Relaxed structures from a DFT study of interstitial N at the coincidence interface of RuAl(110) with Si-terminated 3C-SiC(111)

They can include metastable forms and reference structures, such as a clean host or a free molecule. Learned potentials proposed many of the starting structures, and made any amorphous part.

A slab (Al78C80NRu78Si80, net moment 11.2 μB), relaxed in r2SCAN with the first 66 atoms held:
317
Lattice="-8.9482 8.4365 0 -5.9655 -12.6547 0 0 0 33.66" pbc="T T F"
Si -3.815 -3.89 14.043
Si -0.074 -0.059 14.044
Si -10.504 2.497 14.022
Si -5.266 -9.76 14.102
Si -7.515 -7.658 14.121
Si -4.512 -6.818 14.068
Si -9.772 -5.571 14.098
Si -6.78 -4.674 14.054
Si -11.979 -3.455 14.092
Si -9.026 -2.583 14.074
Si -6.049 -1.75 14.074
Si -3.044 -0.958 14.117
Si -11.249 -0.465 14.066
Si -8.294 0.38 14.081
Si -5.274 1.254 14.079
Si -2.323 2.077 14.072
Si -7.533 3.328 14.097
Si -4.564 4.195 14.066
Si -9.776 5.386 14.07
Si -6.815 6.277 14.053
C -4.012 -8.504 14.644
C -8.513 -4.281 14.636
C -10.742 -2.168 14.622
C -6.299 4.602 14.642
C -7.003 -9.369 14.675
C -9.242 -7.257 14.709
C -3.278 -5.556 14.661
C -11.516 -5.171 14.701
C -5.529 -3.414 14.696
C -2.553 -2.675 14.686
C -7.768 -1.312 14.749
C -4.812 -0.457 14.726
C -10.011 0.809 14.672
C -7.011 1.589 14.706
C -4.04 2.533 14.726
C -9.258 3.713 14.658
C -8.579 6.693 14.696
C -6.235 -6.356 14.803
C -13.73 -3.068 14.751
C -1.851 0.372 14.762
Ru -6.372 -0.106 16.366
Ru -6.388 -4.475 16.504
Ru -9.369 -4.341 16.546
Ru -3.488 -0.151 16.487
Ru -0.463 -0.214 16.475
Ru -9.481 -8.559 16.567
Ru -6.478 -8.618 16.611
Ru -12.351 -4.352 16.628
Ru -3.326 -4.41 16.563
Ru -9.439 -0.077 16.608
Al -11.008 1.851 16.601
Al -7.975 -6.51 16.725
Al -10.937 -6.439 16.668
Al -4.968 -2.362 16.663
Al -13.923 -2.303 16.742
Al -2.024 -2.256 16.685
Al -10.909 -2.214 16.676
Al -7.884 -2.237 16.699
Ru -12.575 -0.149 16.739
Al -7.847 1.945 16.654
Al -4.851 2.02 16.721
Ru -6.439 4.141 16.685
Al -7.944 6.161 16.658
Al -7.885 -10.7 16.758
Al -4.991 -6.472 16.762
Ru -9.382 3.953 16.754
N -5.807 2.924 5.49
Si -5.339 -9.699 6.509
Si -7.573 -7.633 6.479
Si -4.588 -6.766 6.492
Si -9.804 -5.527 6.478
Si -6.812 -4.664 6.5
Si -3.828 -3.807 6.483
Si -9.031 -2.567 6.506
Si -6.076 -1.689 6.466
Si -3.085 -0.844 6.468
Si -11.296 -0.42 6.509
Si -0.13 -0.039 6.518
Si -10.519 2.497 6.459
Si -7.307 3.285 6.543
Si -9.78 5.466 6.467
Si -8.307 0.397 6.56
Si -5.388 1.47 6.561
Si -2.347 2.088 6.573
Si -4.753 4.012 6.557
Si -6.836 6.286 6.578
Si -12.041 -3.392 6.855
C -9.368 -7.275 6.989
C -4.844 -0.355 6.987
C -9.194 3.745 6.968
C -7.055 -9.305 7.143
C -4.078 -8.461 7.119
C -6.327 -6.363 7.113
C -3.316 -5.509 7.082
C -11.534 -5.091 7.115
C -8.557 -4.27 7.113
C -5.564 -3.388 7.097
C -13.78 -2.977 7.096
C -2.575 -2.551 7.093
C -10.781 -2.133 7.096
C -7.803 -1.307 7.13
C -1.837 0.39 7.144
C -10.046 0.813 7.131
C -8.558 6.724 7.146
C -7.096 1.607 7.272
C -4.018 2.487 7.285
C -6.328 4.669 7.284
Si -7.052 -9.304 9.041
Si -4.072 -8.465 9.026
Si -9.309 -7.231 8.985
Si -6.309 -6.367 9.013
Si -3.321 -5.519 8.986
Si -8.54 -4.262 9.021
Si -5.558 -3.406 8.999
Si -2.577 -2.563 8.993
Si -7.787 -1.305 9.031
Si -4.821 -0.424 8.979
Si -1.84 0.382 9.043
Si -10.039 0.816 9.028
Si -9.26 3.751 8.963
Si -8.557 6.706 9.046
Si -11.525 -5.099 9.072
Si -13.775 -2.982 9.062
Si -10.772 -2.137 9.062
Si -7.064 1.639 9.108
Si -4.051 2.494 9.122
Si -6.318 4.616 9.118
C -8.055 -5.965 9.619
C -5.055 -5.103 9.616
C -2.058 -4.263 9.587
C -7.289 -3.002 9.64
C -4.314 -2.129 9.604
C -12.514 -1.728 9.646
C -9.523 -0.881 9.639
C -11.774 1.228 9.632
C -6.555 -11.005 9.652
C -8.774 -8.885 9.682
C -5.8 -8.055 9.656
C -11.015 -6.782 9.668
C -13.269 -4.68 9.652
C -10.271 -3.836 9.659
C -1.339 -1.309 9.658
C -6.539 -0.054 9.673
C -3.563 0.788 9.683
C -8.797 2.072 9.659
C -5.803 2.911 9.701
C -8.058 5.015 9.669
Si -8.037 -5.962 11.545
Si -5.048 -5.112 11.517
Si -2.068 -4.269 11.509
Si -7.284 -3.001 11.542
Si -4.311 -2.15 11.528
Si -9.522 -0.885 11.546
Si -11.766 1.215 11.533
Si -6.545 -11.003 11.558
Si -8.773 -8.881 11.578
Si -5.789 -8.063 11.564
Si -11.018 -6.788 11.566
Si -13.263 -4.684 11.555
Si -10.267 -3.84 11.574
Si -12.502 -1.733 11.56
Si -1.337 -1.322 11.558
Si -6.537 -0.046 11.567
Si -3.562 0.79 11.575
Si -8.786 2.064 11.552
Si -5.798 2.915 11.578
Si -8.055 5.001 11.562
C -6.778 -4.702 12.146
C -3.807 -3.846 12.122
C -11.251 -0.471 12.143
C -10.521 2.475 12.135
C -5.283 -9.768 12.176
C -7.51 -7.631 12.199
C -4.548 -6.795 12.161
C -9.768 -5.54 12.185
C -12.012 -3.436 12.172
C -9.005 -2.575 12.164
C -6.036 -1.739 12.174
C -3.069 -0.904 12.203
C -0.093 -0.047 12.161
C -8.274 0.368 12.165
C -5.286 1.224 12.189
C -2.313 2.06 12.175
C -7.532 3.308 12.182
C -4.546 4.181 12.166
C -9.781 5.424 12.162
C -6.808 6.277 12.154
Ru -6.447 -10.723 18.744
Al -7.957 -8.584 18.705
Ru -12.398 -6.478 18.741
Ru -3.459 -6.506 18.741
Ru -9.441 -6.446 18.728
Al -13.895 -4.379 18.741
Al -7.915 -4.36 18.678
Al -4.936 -4.38 18.679
Ru -9.408 -2.261 18.696
Ru -6.423 -2.258 18.671
Ru -12.41 -2.237 18.726
Ru -3.475 -2.239 18.698
Al -10.873 -0.157 18.744
Al -4.963 -0.154 18.696
Al -1.944 -0.174 18.728
Al -7.914 -0.147 18.703
Ru -3.437 1.926 18.742
Ru -9.437 1.998 18.669
Ru -6.42 1.952 18.695
Al -4.901 4.067 18.748
Ru -9.422 6.146 18.677
Al -5.021 -8.595 18.825
Ru -6.464 -6.478 18.766
Al -10.939 -4.347 18.759
Al -10.988 4.078 18.791
Al -7.885 4.072 18.831
Ru -9.41 -8.591 20.84
Al -10.912 -6.475 20.849
Ru -9.416 -4.359 20.835
Ru -6.44 -4.362 20.813
Ru -3.485 -4.37 20.842
Al -13.9 -2.261 20.849
Al -10.907 -2.254 20.829
Al -7.924 -2.254 20.816
Al -4.957 -2.256 20.826
Al -1.969 -2.267 20.822
Ru -3.46 -0.161 20.834
Ru -0.471 -0.167 20.834
Ru -9.411 -0.14 20.825
Ru -6.439 -0.15 20.814
Al -10.908 1.96 20.833
Al -7.935 1.963 20.815
Al -4.944 1.951 20.841
Ru -9.432 4.065 20.849
Al -7.931 6.164 20.834
Al -7.93 -10.717 20.86
Ru -6.474 -8.596 20.869
Al -7.95 -6.47 20.854
Al -4.954 -6.487 20.856
Ru -12.411 -4.373 20.852
Ru -12.401 -0.148 20.855
Ru -6.416 4.06 20.859
Al -10.908 -4.367 22.946
Al -7.927 -4.368 22.941
Al -4.962 -4.373 22.949
Ru -9.419 -2.258 22.947
Ru -6.443 -2.259 22.948
Ru -3.461 -2.265 22.948
Al -10.907 -0.15 22.942
Al -4.952 -0.154 22.94
Al -1.968 -0.157 22.944
Al -7.928 -0.149 22.936
Al -10.921 4.064 22.945
Al -7.93 4.066 22.945
Ru -6.439 -10.702 22.965
Al -7.943 -8.591 22.972
Al -4.953 -8.588 22.952
Ru -12.407 -6.478 22.959
Ru -9.425 -6.476 22.964
Ru -6.447 -6.48 22.961
Ru -3.456 -6.479 22.959
Al -13.902 -4.373 22.953
Ru -12.404 -2.261 22.955
Ru -9.421 1.958 22.951
Ru -6.441 1.956 22.951
Ru -3.46 1.953 22.96
Al -4.938 4.067 22.958
Ru -9.427 6.171 22.951
Ru -12.404 -4.369 25.044
Ru -9.42 -4.369 25.044
Ru -6.443 -4.37 25.046
Ru -3.458 -4.37 25.042
Ru -12.405 -0.151 25.044
Ru -9.422 -0.153 25.039
Ru -6.442 -0.154 25.041
Ru -3.46 -0.154 25.043
Ru -0.479 -0.153 25.046
Ru -9.423 4.066 25.043
Ru -6.442 4.067 25.046
Al -7.934 -10.698 25.064
Ru -9.427 -8.589 25.058
Ru -6.44 -8.59 25.054
Al -10.915 -6.479 25.065
Al -7.933 -6.48 25.066
Al -4.952 -6.479 25.06
Al -13.896 -2.262 25.063
Al -10.911 -2.261 25.055
Al -7.932 -2.261 25.054
Al -4.951 -2.263 25.053
Al -1.97 -2.262 25.055
Al -10.912 1.957 25.057
Al -7.931 1.956 25.055
Al -4.952 1.955 25.059
Al -7.934 6.176 25.059
Al -7.932 -8.588 27.139
Al -4.946 -8.589 27.134
Al -13.897 -4.369 27.128
Al -10.914 -4.372 27.129
Al -7.933 -4.373 27.133
Al -4.948 -4.371 27.129
Al -10.912 -0.153 27.127
Al -7.933 -0.154 27.127
Al -4.952 -0.152 27.127
Al -1.969 -0.151 27.131
Ru -9.423 1.958 27.149
Al -10.916 4.067 27.127
Al -7.934 4.067 27.128
Al -4.955 4.064 27.137
Ru -6.439 -10.696 27.158
Ru -12.409 -6.48 27.156
Ru -9.426 -6.48 27.16
Ru -6.439 -6.478 27.159
Ru -3.456 -6.481 27.151
Ru -12.403 -2.262 27.152
Ru -9.422 -2.263 27.152
Ru -6.441 -2.263 27.151
Ru -3.461 -2.261 27.15
Ru -6.444 1.953 27.152
Ru -3.46 1.956 27.158
Ru -9.426 6.177 27.151

A slab (Al78C80NRu78Si80, net moment 19.1 μB), relaxed in r2SCAN with the first 66 atoms held:
317
Lattice="-8.9482 8.4365 0 -5.9655 -12.6547 0 0 0 33.66" pbc="T T F"
Si -3.815 -3.89 14.043
Si -0.074 -0.059 14.044
Si -10.504 2.497 14.022
Si -5.266 -9.76 14.102
Si -7.515 -7.658 14.121
Si -4.512 -6.818 14.068
Si -9.772 -5.571 14.098
Si -6.78 -4.674 14.054
Si -11.979 -3.455 14.092
Si -9.026 -2.583 14.074
Si -6.049 -1.75 14.074
Si -3.044 -0.958 14.117
Si -11.249 -0.465 14.066
Si -8.294 0.38 14.081
Si -5.274 1.254 14.079
Si -2.323 2.077 14.072
Si -7.533 3.328 14.097
Si -4.564 4.195 14.066
Si -9.776 5.386 14.07
Si -6.815 6.277 14.053
C -4.012 -8.504 14.644
C -8.513 -4.281 14.636
C -10.742 -2.168 14.622
C -6.299 4.602 14.642
C -7.003 -9.369 14.675
C -9.242 -7.257 14.709
C -3.278 -5.556 14.661
C -11.516 -5.171 14.701
C -5.529 -3.414 14.696
C -2.553 -2.675 14.686
C -7.768 -1.312 14.749
C -4.812 -0.457 14.726
C -10.011 0.809 14.672
C -7.011 1.589 14.706
C -4.04 2.533 14.726
C -9.258 3.713 14.658
C -8.579 6.693 14.696
C -6.235 -6.356 14.803
C -13.73 -3.068 14.751
C -1.851 0.372 14.762
Ru -6.372 -0.106 16.366
Ru -6.388 -4.475 16.504
Ru -9.369 -4.341 16.546
Ru -3.488 -0.151 16.487
Ru -0.463 -0.214 16.475
Ru -9.481 -8.559 16.567
Ru -6.478 -8.618 16.611
Ru -12.351 -4.352 16.628
Ru -3.326 -4.41 16.563
Ru -9.439 -0.077 16.608
Al -11.008 1.851 16.601
Al -7.975 -6.51 16.725
Al -10.937 -6.439 16.668
Al -4.968 -2.362 16.663
Al -13.923 -2.303 16.742
Al -2.024 -2.256 16.685
Al -10.909 -2.214 16.676
Al -7.884 -2.237 16.699
Ru -12.575 -0.149 16.739
Al -7.847 1.945 16.654
Al -4.851 2.02 16.721
Ru -6.439 4.141 16.685
Al -7.944 6.161 16.658
Al -7.885 -10.7 16.758
Al -4.991 -6.472 16.762
Ru -9.382 3.953 16.754
N -6.543 -11.003 5.501
Si -4.607 -6.784 6.468
Si -9.766 -5.511 6.519
Si -6.809 -4.661 6.52
Si -3.841 -3.828 6.499
Si -9.017 -2.556 6.513
Si -6.062 -1.708 6.511
Si -11.308 -0.435 6.464
Si -8.3 0.4 6.488
Si -5.297 1.234 6.47
Si -10.549 2.512 6.48
Si -7.558 3.353 6.482
Si -4.552 4.198 6.471
Si -9.82 5.475 6.464
Si -6.831 6.304 6.466
Si -6.151 -12.466 6.557
Si -8.058 -10.631 6.561
Si -5.504 -9.886 6.552
Si -7.563 -7.614 6.569
Si -3.094 -0.869 6.564
Si -12.02 -3.397 6.903
C -4.151 -8.542 6.981
C -3.969 2.481 6.988
C -8.58 6.812 6.985
C -9.299 -7.196 7.144
C -6.313 -6.351 7.137
C -3.341 -5.535 7.097
C -11.523 -5.102 7.098
C -8.543 -4.244 7.143
C -5.565 -3.402 7.128
C -2.591 -2.574 7.125
C -10.77 -2.128 7.093
C -7.796 -1.288 7.127
C -4.826 -0.448 7.138
C -10.049 0.811 7.097
C -7.04 1.662 7.097
C -9.294 3.781 7.091
C -6.303 4.617 7.094
C -7.073 -9.249 7.285
C -13.718 -2.997 7.266
C -1.879 0.343 7.282
Si -4.096 -8.493 8.98
Si -9.29 -7.205 9.044
Si -6.303 -6.361 9.039
Si -3.331 -5.527 8.997
Si -8.534 -4.252 9.044
Si -5.556 -3.407 9.027
Si -2.583 -2.575 9.026
Si -7.787 -1.295 9.027
Si -4.818 -0.451 9.037
Si -10.038 0.812 8.998
Si -7.045 1.654 8.999
Si -4.033 2.492 8.983
Si -9.294 3.761 8.993
Si -6.307 4.605 8.994
Si -8.563 6.735 8.982
Si -7.06 -9.29 9.121
Si -11.528 -5.104 9.069
Si -13.765 -2.986 9.14
Si -10.771 -2.133 9.068
Si -1.853 0.37 9.118
C -11.03 -6.791 9.644
C -5.054 -5.102 9.638
C -2.078 -4.271 9.625
C -9.523 -0.877 9.633
C -11.785 1.206 9.595
C -8.783 2.068 9.617
C -5.781 2.912 9.598
C -8.046 5.032 9.598
C -6.558 -11.005 9.702
C -8.795 -8.892 9.682
C -5.791 -8.049 9.678
C -8.041 -5.947 9.662
C -13.269 -4.693 9.664
C -10.275 -3.837 9.661
C -7.288 -2.989 9.652
C -4.312 -2.144 9.652
C -12.507 -1.721 9.666
C -1.332 -1.324 9.674
C -6.547 -0.032 9.652
C -3.579 0.809 9.681
Si -5.047 -5.11 11.533
Si -2.075 -4.274 11.525
Si -9.522 -0.882 11.544
Si -11.768 1.205 11.517
Si -8.776 2.058 11.523
Si -5.791 2.916 11.522
Si -8.045 5.008 11.525
Si -6.546 -11.003 11.586
Si -8.789 -8.89 11.578
Si -5.781 -8.06 11.577
Si -11.031 -6.795 11.553
Si -8.032 -5.955 11.564
Si -13.264 -4.695 11.562
Si -10.271 -3.842 11.576
Si -7.283 -2.994 11.551
Si -4.309 -2.154 11.551
Si -12.497 -1.726 11.572
Si -1.329 -1.331 11.567
Si -6.545 -0.031 11.555
Si -3.571 0.806 11.574
C -3.808 -3.848 12.144
C -11.247 -0.469 12.147
C -10.517 2.466 12.121
C -7.525 3.311 12.144
C -5.28 -9.767 12.187
C -7.514 -7.635 12.196
C -4.542 -6.794 12.166
C -9.775 -5.544 12.181
C -6.775 -4.695 12.159
C -12.015 -3.437 12.172
C -9.008 -2.574 12.164
C -6.039 -1.727 12.174
C -3.067 -0.896 12.199
C -0.092 -0.051 12.17
C -8.276 0.37 12.162
C -5.293 1.234 12.178
C -2.317 2.062 12.187
C -4.556 4.178 12.155
C -9.772 5.415 12.158
C -6.809 6.272 12.155
Ru -6.447 -10.723 18.744
Al -7.957 -8.584 18.705
Ru -12.399 -6.478 18.741
Ru -3.459 -6.505 18.741
Ru -9.441 -6.445 18.728
Al -13.895 -4.378 18.742
Al -7.914 -4.36 18.678
Al -4.936 -4.379 18.679
Ru -9.409 -2.261 18.696
Ru -6.423 -2.258 18.67
Ru -12.41 -2.236 18.726
Ru -3.475 -2.239 18.698
Al -10.872 -0.156 18.744
Al -4.962 -0.154 18.696
Al -1.944 -0.174 18.728
Al -7.914 -0.147 18.703
Ru -3.437 1.927 18.742
Ru -9.437 1.999 18.669
Ru -6.419 1.953 18.695
Al -4.901 4.068 18.748
Ru -9.423 6.147 18.678
Al -5.021 -8.594 18.825
Ru -6.464 -6.478 18.766
Al -10.94 -4.346 18.76
Al -10.988 4.078 18.791
Al -7.886 4.072 18.831
Ru -9.41 -8.59 20.841
Al -10.912 -6.475 20.849
Ru -9.416 -4.358 20.834
Ru -6.44 -4.362 20.813
Ru -3.485 -4.37 20.842
Al -13.9 -2.261 20.849
Al -10.907 -2.254 20.83
Al -7.924 -2.254 20.816
Al -4.957 -2.255 20.826
Al -1.97 -2.267 20.822
Ru -3.459 -0.161 20.834
Ru -0.471 -0.167 20.834
Ru -9.411 -0.141 20.825
Ru -6.439 -0.149 20.814
Al -10.908 1.961 20.832
Al -7.936 1.963 20.815
Al -4.944 1.951 20.841
Ru -9.432 4.066 20.849
Al -7.931 6.165 20.834
Al -7.93 -10.717 20.86
Ru -6.474 -8.595 20.869
Al -7.95 -6.469 20.854
Al -4.954 -6.487 20.856
Ru -12.411 -4.373 20.852
Ru -12.401 -0.148 20.855
Ru -6.417 4.059 20.859
Al -10.908 -4.367 22.946
Al -7.927 -4.367 22.94
Al -4.962 -4.372 22.948
Ru -9.419 -2.258 22.947
Ru -6.443 -2.259 22.948
Ru -3.461 -2.265 22.949
Al -10.908 -0.15 22.942
Al -4.952 -0.154 22.939
Al -1.968 -0.156 22.944
Al -7.928 -0.149 22.937
Al -10.921 4.064 22.945
Al -7.93 4.066 22.945
Ru -6.439 -10.702 22.966
Al -7.943 -8.591 22.972
Al -4.953 -8.588 22.952
Ru -12.407 -6.478 22.959
Ru -9.425 -6.475 22.964
Ru -6.446 -6.48 22.961
Ru -3.456 -6.479 22.959
Al -13.902 -4.373 22.953
Ru -12.404 -2.261 22.955
Ru -9.421 1.958 22.951
Ru -6.441 1.957 22.951
Ru -3.46 1.953 22.961
Al -4.938 4.068 22.958
Ru -9.427 6.171 22.951
Ru -12.404 -4.369 25.044
Ru -9.42 -4.369 25.044
Ru -6.443 -4.37 25.046
Ru -3.458 -4.37 25.042
Ru -12.405 -0.151 25.044
Ru -9.422 -0.153 25.039
Ru -6.441 -0.154 25.041
Ru -3.461 -0.154 25.043
Ru -0.478 -0.153 25.046
Ru -9.423 4.066 25.043
Ru -6.442 4.067 25.046
Al -7.934 -10.698 25.065
Ru -9.427 -8.589 25.058
Ru -6.44 -8.59 25.054
Al -10.915 -6.479 25.065
Al -7.933 -6.48 25.066
Al -4.952 -6.479 25.06
Al -13.896 -2.262 25.063
Al -10.911 -2.261 25.056
Al -7.931 -2.261 25.055
Al -4.951 -2.263 25.054
Al -1.97 -2.262 25.055
Al -10.912 1.957 25.057
Al -7.931 1.956 25.056
Al -4.952 1.956 25.06
Al -7.934 6.176 25.059
Al -7.932 -8.588 27.139
Al -4.946 -8.589 27.134
Al -13.897 -4.369 27.128
Al -10.914 -4.372 27.128
Al -7.933 -4.372 27.132
Al -4.948 -4.371 27.128
Al -10.912 -0.153 27.126
Al -7.933 -0.154 27.125
Al -4.952 -0.152 27.128
Al -1.969 -0.151 27.13
Ru -9.423 1.958 27.149
Al -10.916 4.067 27.126
Al -7.934 4.067 27.128
Al -4.954 4.065 27.136
Ru -6.44 -10.696 27.158
Ru -12.409 -6.48 27.155
Ru -9.426 -6.48 27.16
Ru -6.439 -6.478 27.159
Ru -3.455 -6.48 27.151
Ru -12.403 -2.262 27.153
Ru -9.422 -2.263 27.152
Ru -6.441 -2.263 27.152
Ru -3.461 -2.261 27.151
Ru -6.444 1.953 27.153
Ru -3.46 1.956 27.158
Ru -9.426 6.177 27.151
